Relaxed structures: Fm-3m Al(111) on R-3m KLaO2(0001)

7 cells of Al(111) on 4 of KLaO2(0001), with [3-1-2] along [1-210]; the film is strained by −0.5% and −0.5% in the plane and +0.6% along its normal. The learned potential PET-MAD placed the film on the substrate, for up to three pairs of terminations. DFT then relaxed up to 6 Å on each side of the interface, with the rest of the substrate held and the rest of the film rigid, and the same atoms of each slab alone.

The interface (Al42K12La12O24), relaxed in r2SCAN+rVV10:
90
Lattice="-7.4066 0 0 3.7033 -6.4143 0 0 0 46.08" pbc="T T F"
K -2.017 -3.305 6.564
K -3.869 -0.098 6.564
O -0.113 -4.34 8.127
O -1.964 -1.133 8.127
O -3.646 -4.242 8.322
O -5.497 -1.035 8.322
La 1.856 -5.339 9.265
La 0.004 -2.132 9.265
La -1.868 -5.351 9.506
La -3.72 -2.144 9.506
O 0.042 -6.388 10.641
O -1.809 -3.181 10.641
O 1.79 -3.244 10.562
O -0.061 -0.036 10.562
K -3.703 -4.276 12.467
K 0 -4.276 12.467
K -5.555 -1.069 12.467
K -1.852 -1.069 12.467
O -1.852 -5.345 14.351
O 1.852 -5.345 14.351
O -3.703 -2.138 14.351
O 0 -2.138 14.351
La -1.852 -3.207 15.55
La 1.852 -3.207 15.55
La -3.703 0 15.55
La 0 0 15.55
O -3.703 -4.276 16.749
O 0 -4.276 16.749
O -5.555 -1.069 16.749
O -1.852 -1.069 16.749
K -1.852 -5.345 18.633
K 1.852 -5.345 18.633
K -3.703 -2.138 18.633
K 0 -2.138 18.633
O -1.908 -3.238 20.441
O -3.76 -0.031 20.442
O -3.639 -6.376 20.544
O -5.49 -3.168 20.544
La 0.003 -4.273 21.574
La -1.848 -1.066 21.575
La -3.718 -4.284 21.846
La -5.57 -1.077 21.849
O 1.769 -5.391 22.744
O -0.084 -2.186 22.746
O -1.728 -5.273 22.946
O -3.58 -2.065 22.946
K 0.168 -6.312 24.557
K -1.691 -3.114 24.558
Al -3.564 -6.346 27.937
Al -5.149 -1.762 27.949
Al -0.926 -5.422 27.986
Al 1.726 -4.515 27.951
Al -3.043 -3.596 27.989
Al -0.382 -2.678 27.991
Al -2.501 -0.851 27.99
Al 0.648 -5.724 30.304
Al -4.115 -4.815 30.3
Al -1.469 -3.893 30.31
Al 1.181 -2.98 30.302
Al -3.588 -2.06 30.305
Al -0.936 -1.143 30.304
Al -5.704 -0.231 30.298
Al 2.224 -6.022 32.633
Al -2.537 -5.105 32.633
Al 0.108 -4.189 32.633
Al -4.653 -3.273 32.633
Al -2.008 -2.356 32.633
Al 0.637 -1.44 32.633
Al -4.124 -0.524 32.633
Al -3.595 -6.327 34.942
Al -0.95 -5.411 34.942
Al 1.695 -4.495 34.942
Al -3.066 -3.578 34.942
Al -0.421 -2.662 34.942
Al -5.182 -1.746 34.942
Al -2.537 -0.829 34.942
Al 0.64 -5.716 37.247
Al -4.121 -4.799 37.247
Al -1.476 -3.883 37.247
Al 1.169 -2.967 37.247
Al -3.592 -2.05 37.247
Al -0.947 -1.134 37.247
Al -5.709 -0.218 37.247
Al 2.222 -6.022 39.573
Al -2.539 -5.106 39.573
Al 0.106 -4.189 39.573
Al -4.655 -3.273 39.573
Al -2.01 -2.357 39.573
Al 0.635 -1.44 39.573
Al -4.126 -0.524 39.573

The strained slab of Fm-3m Al(111) alone (Al42), relaxed in r2SCAN+rVV10:
42
Lattice="-7.4066 0 0 3.7033 -6.4143 0 0 0 25.6" pbc="T T F"
Al -3.551 -6.355 6.98
Al -0.906 -5.438 6.98
Al 1.74 -4.522 6.98
Al -3.022 -3.606 6.98
Al -0.377 -2.689 6.98
Al -5.138 -1.773 6.98
Al -2.493 -0.857 6.98
Al 0.662 -5.74 9.318
Al -4.1 -4.824 9.318
Al -1.455 -3.907 9.318
Al 1.191 -2.991 9.318
Al -3.571 -2.075 9.318
Al -0.926 -1.158 9.318
Al -5.687 -0.242 9.318
Al 2.247 -6.04 11.645
Al -2.515 -5.123 11.645
Al 0.131 -4.207 11.645
Al -4.631 -3.291 11.645
Al -1.986 -2.374 11.645
Al 0.659 -1.458 11.645
Al -4.102 -0.541 11.645
Al -3.573 -6.345 13.954
Al -0.928 -5.429 13.954
Al 1.718 -4.512 13.954
Al -3.044 -3.596 13.954
Al -0.398 -2.68 13.954
Al -5.16 -1.763 13.954
Al -2.515 -0.847 13.954
Al 0.662 -5.734 16.259
Al -4.099 -4.817 16.259
Al -1.454 -3.901 16.259
Al 1.191 -2.985 16.259
Al -3.57 -2.068 16.259
Al -0.925 -1.152 16.259
Al -5.686 -0.236 16.259
Al 2.244 -6.04 18.585
Al -2.517 -5.123 18.585
Al 0.128 -4.207 18.585
Al -4.633 -3.291 18.585
Al -1.988 -2.374 18.585
Al 0.657 -1.458 18.585
Al -4.104 -0.542 18.585
